Relaxed crystal structures

La4AsTe7 (P-4m2), relaxed in r2SCAN+rVV10:
{"group": "P-4m2", "cell": {"a": 4.459, "c": 18.636}, "sites": [["La", "2g", 0, 0.5, 0.1329], ["La", "2g", 0, 0.5, 0.6381], ["As", "1a", 0, 0, 0], ["Te", "1b", 0.5, 0.5, 0], ["Te", "1c", 0.5, 0.5, 0.5], ["Te", "1d", 0, 0, 0.5], ["Te", "2g", 0, 0.5, 0.3149], ["Te", "2g", 0, 0.5, 0.8162]]}

Sr3Pd4As4 (Pmmm), relaxed in r2SCAN+rVV10:
{"group": "Pmmm", "cell": {"a": 4.279, "b": 4.331, "c": 12.67}, "sites": [["Sr", "1a", 0, 0, 0], ["Sr", "2r", 0, 0.5, 0.2986], ["Pd", "1c", 0, 0, 0.5], ["Pd", "1h", 0.5, 0.5, 0.5], ["Pd", "2s", 0.5, 0, 0.1903], ["As", "2s", 0.5, 0, 0.3855], ["As", "2t", 0.5, 0.5, 0.1005]]}

Sr3Pd4As4 (Immm), relaxed in r2SCAN+rVV10:
{"group": "Immm", "cell": {"a": 4.35, "b": 4.347, "c": 24.961}, "sites": [["Sr", "2a", 0, 0, 0], ["Sr", "4j", 0.5, 0, 0.3518], ["Pd", "4j", 0.5, 0, 0.0974], ["Pd", "4i", 0, 0, 0.249], ["As", "4j", 0.5, 0, 0.196], ["As", "4i", 0, 0, 0.4487]]}

HfPd7As2 (I4/mmm), relaxed in r2SCAN+rVV10:
{"group": "I4/mmm", "cell": {"a": 4.039, "c": 19.869}, "sites": [["Hf", "2a", 0, 0, 0], ["Pd", "2b", 0, 0, 0.5], ["Pd", "4d", 0, 0.5, 0.25], ["Pd", "8g", 0, 0.5, 0.098], ["As", "4e", 0, 0, 0.3258]]}

La3Ni4As4 (Immm), relaxed in r2SCAN+rVV10:
{"group": "Immm", "cell": {"a": 4.129, "b": 4.173, "c": 23.938}, "sites": [["La", "2a", 0, 0, 0], ["La", "4j", 0.5, 0, 0.1531], ["Ni", "4i", 0, 0, 0.2493], ["Ni", "4j", 0.5, 0, 0.4025], ["As", "4i", 0, 0, 0.4443], ["As", "4j", 0.5, 0, 0.3025]]}

SrZrNi2As2 (P63/mmc), relaxed in r2SCAN+rVV10:
{"group": "P6_3/mmc", "cell": {"a": 3.999, "c": 15.878}, "sites": [["Sr", "2b", 0, 0, 0.25], ["Zr", "2a", 0, 0, 0], ["Ni", "4f", "1/3", "2/3", 0.099], ["As", "4f", "1/3", "2/3", 0.6117]]}

SrZrNi2As2 (P-3m1), relaxed in r2SCAN+rVV10:
{"group": "P-3m1", "cell": {"a": 4.003, "c": 7.921}, "sites": [["Zr", "1a", 0, 0, 0], ["Sr", "1b", 0, 0, 0.5], ["Ni", "2d", "1/3", "2/3", 0.1965], ["As", "2d", "1/3", "2/3", 0.7754]]}
